Relaxed structures: Fm-3m TaN(100) on P63mc GaN(10-10)

5 cells of TaN(100) on 3 of GaN(10-10), with [011] along [1-210]; the film is strained by +2.5% and +0.2% in the plane and −0.3% along its normal. The learned potential PET-MAD placed the film on the substrate, for up to three pairs of terminations. DFT then relaxed up to 6 Å on each side of the interface, with the rest of the substrate held and the rest of the film rigid, and the same atoms of each slab alone.

The interface (42 Ga, 72 N and 30 Ta atoms), relaxed in r2SCAN+rVV10:
144
Lattice="3.1824 0 0 0 15.5482 0 0 0 44.8" pbc="T T F"
N 0.001 3.224 6.835
N 0.001 8.407 6.835
N 0.001 13.59 6.835
Ga 3.181 5.015 7.099
Ga 3.181 10.198 7.099
Ga 3.181 15.38 7.099
Ga 1.593 2.605 7.639
Ga 1.593 7.788 7.639
Ga 1.593 12.971 7.639
N 1.591 0.658 7.714
N 1.591 5.841 7.714
N 1.591 11.024 7.714
N 1.592 3.223 9.56
Ga 1.59 5.163 9.614
N 1.592 8.406 9.56
Ga 1.59 10.346 9.614
N 1.592 13.588 9.56
Ga 1.59 15.528 9.614
N 3.181 0.646 10.477
Ga 0.001 2.606 10.467
N 3.181 5.829 10.477
Ga 0.001 7.788 10.467
N 3.181 11.012 10.477
Ga 0.001 12.971 10.467
Ga 0 0 12.316
N 0 3.23 12.316
Ga 0 5.183 12.316
N 0 8.413 12.316
Ga 0 10.365 12.316
N 0 13.596 12.316
N 1.591 0.639 13.235
Ga 1.591 2.591 13.235
N 1.591 5.822 13.235
Ga 1.591 7.774 13.235
N 1.591 11.004 13.235
Ga 1.591 12.957 13.235
Ga 1.591 0 15.072
N 1.591 3.23 15.072
Ga 1.591 5.183 15.072
N 1.591 8.413 15.072
Ga 1.591 10.365 15.072
N 1.591 13.596 15.072
N 0 0.639 15.991
Ga 0 2.591 15.991
N 0 5.822 15.991
Ga 0 7.774 15.991
N 0 11.004 15.991
Ga 0 12.957 15.991
Ga 0 0 17.828
N 0 3.23 17.828
Ga 0 5.183 17.828
N 0 8.413 17.828
Ga 0 10.365 17.828
N 0 13.596 17.828
N 1.591 0.639 18.747
Ga 1.591 2.591 18.747
N 1.591 5.822 18.747
Ga 1.591 7.774 18.747
N 1.591 11.004 18.747
Ga 1.591 12.957 18.747
N 1.587 13.611 20.54
Ga 1.587 0.007 20.601
N 1.592 3.244 20.562
Ga 1.593 5.203 20.591
N 1.595 8.409 20.562
Ga 1.592 10.351 20.614
Ga 3.178 12.911 21.381
Ga 0.001 2.605 21.471
N 0.002 5.851 21.529
Ga 0.004 7.823 21.505
N 3.177 0.652 21.563
N 0 10.993 21.554
N 3.172 13.572 23.154
N 0.009 3.241 23.262
Ga 0.004 5.187 23.339
N 0.013 8.505 23.288
Ga 3.166 15.482 23.382
Ga 0.001 10.478 23.513
Ga 1.583 13.059 24.01
Ga 1.603 2.766 24.315
Ga 1.607 8.065 24.347
N 1.595 5.723 24.359
N 1.591 11.211 24.431
N 1.572 15.535 24.488
Ta 1.591 5.585 26.308
N 3.162 13.43 26.359
Ta 1.541 14.969 26.394
Ta 1.591 11.754 26.639
N 3.179 4.151 26.702
N 3.158 0.896 26.785
N 0.003 6.965 26.769
N 3.167 10.158 26.776
Ta 1.566 2.547 26.872
Ta 1.579 8.547 26.887
Ta 3.084 13.222 28.604
Ta 3.031 3.9 28.835
N 1.517 14.872 28.821
Ta 3.027 0.961 28.859
Ta 2.989 7.163 28.875
Ta 2.98 10.118 28.87
N 1.462 11.695 28.945
N 1.506 5.534 28.978
N 1.435 2.4 29.124
N 1.387 8.671 29.139
N 3.147 13.315 30.901
N 3.164 0.822 31.043
N 3.169 3.969 31.04
N 3.164 7.064 31.062
N 3.157 10.229 31.072
Ta 1.569 11.8 31.237
Ta 1.575 14.818 31.242
Ta 1.606 2.401 31.28
Ta 1.583 5.514 31.258
Ta 1.595 8.641 31.278
Ta 2.753 0.866 33.249
Ta 2.753 3.976 33.249
Ta 2.753 7.085 33.249
Ta 2.753 10.195 33.249
Ta 2.753 13.305 33.249
N 1.15 2.424 33.411
N 1.15 5.534 33.411
N 1.15 8.644 33.411
N 1.15 11.753 33.411
N 1.15 14.863 33.411
N 2.88 0.869 35.43
N 2.88 3.979 35.43
N 2.88 7.089 35.43
N 2.88 10.198 35.43
N 2.88 13.308 35.43
Ta 1.281 2.419 35.655
Ta 1.281 5.529 35.655
Ta 1.281 8.639 35.655
Ta 1.281 11.748 35.655
Ta 1.281 14.858 35.655
Ta 2.722 0.855 37.574
Ta 2.722 3.964 37.574
Ta 2.722 7.074 37.574
Ta 2.722 10.184 37.574
Ta 2.722 13.293 37.574
N 1.135 2.413 37.92
N 1.135 5.523 37.92
N 1.135 8.633 37.92
N 1.135 11.742 37.92
N 1.135 14.852 37.92

The strained slab of Fm-3m TaN(100) alone (30 N and 30 Ta atoms), relaxed in r2SCAN+rVV10:
60
Lattice="3.1824 0 0 0 15.5482 0 0 0 25.6" pbc="T T F"
N 0.229 0.958 7.098
N 0.192 4.06 7.105
N 0.147 7.182 7.112
N 0.17 10.307 7.11
N 0.234 13.414 7.095
Ta 1.803 2.497 7.486
Ta 1.788 5.61 7.489
Ta 1.695 8.748 7.487
Ta 1.832 11.873 7.486
Ta 1.857 14.959 7.485
Ta 0.07 0.977 9.412
Ta 0.083 4.092 9.414
Ta 0.104 7.191 9.414
Ta 0.092 10.283 9.413
Ta 0.071 13.4 9.411
N 1.664 2.536 9.608
N 1.684 5.643 9.616
N 1.695 8.736 9.617
N 1.668 11.839 9.609
N 1.655 14.963 9.605
N 0.206 0.966 11.604
N 0.21 4.078 11.604
N 0.212 7.184 11.604
N 0.211 10.296 11.604
N 0.207 13.404 11.603
Ta 1.818 2.523 11.858
Ta 1.821 5.63 11.863
Ta 1.821 8.739 11.864
Ta 1.82 11.85 11.859
Ta 1.818 14.958 11.856
Ta 2.956 0.97 13.831
Ta 2.956 4.08 13.831
Ta 2.956 7.19 13.831
Ta 2.956 10.299 13.831
Ta 2.956 13.409 13.831
N 1.353 2.529 13.994
N 1.353 5.638 13.994
N 1.353 8.748 13.994
N 1.353 11.858 13.994
N 1.353 14.967 13.994
N 3.082 0.974 16.012
N 3.082 4.083 16.012
N 3.082 7.193 16.012
N 3.082 10.302 16.012
N 3.082 13.412 16.012
Ta 1.484 2.524 16.237
Ta 1.484 5.633 16.237
Ta 1.484 8.743 16.237
Ta 1.484 11.853 16.237
Ta 1.484 14.962 16.237
Ta 2.925 0.959 18.157
Ta 2.925 4.069 18.157
Ta 2.925 7.178 18.157
Ta 2.925 10.288 18.157
Ta 2.925 13.397 18.157
N 1.338 2.518 18.502
N 1.338 5.627 18.502
N 1.338 8.737 18.502
N 1.338 11.847 18.502
N 1.338 14.956 18.502
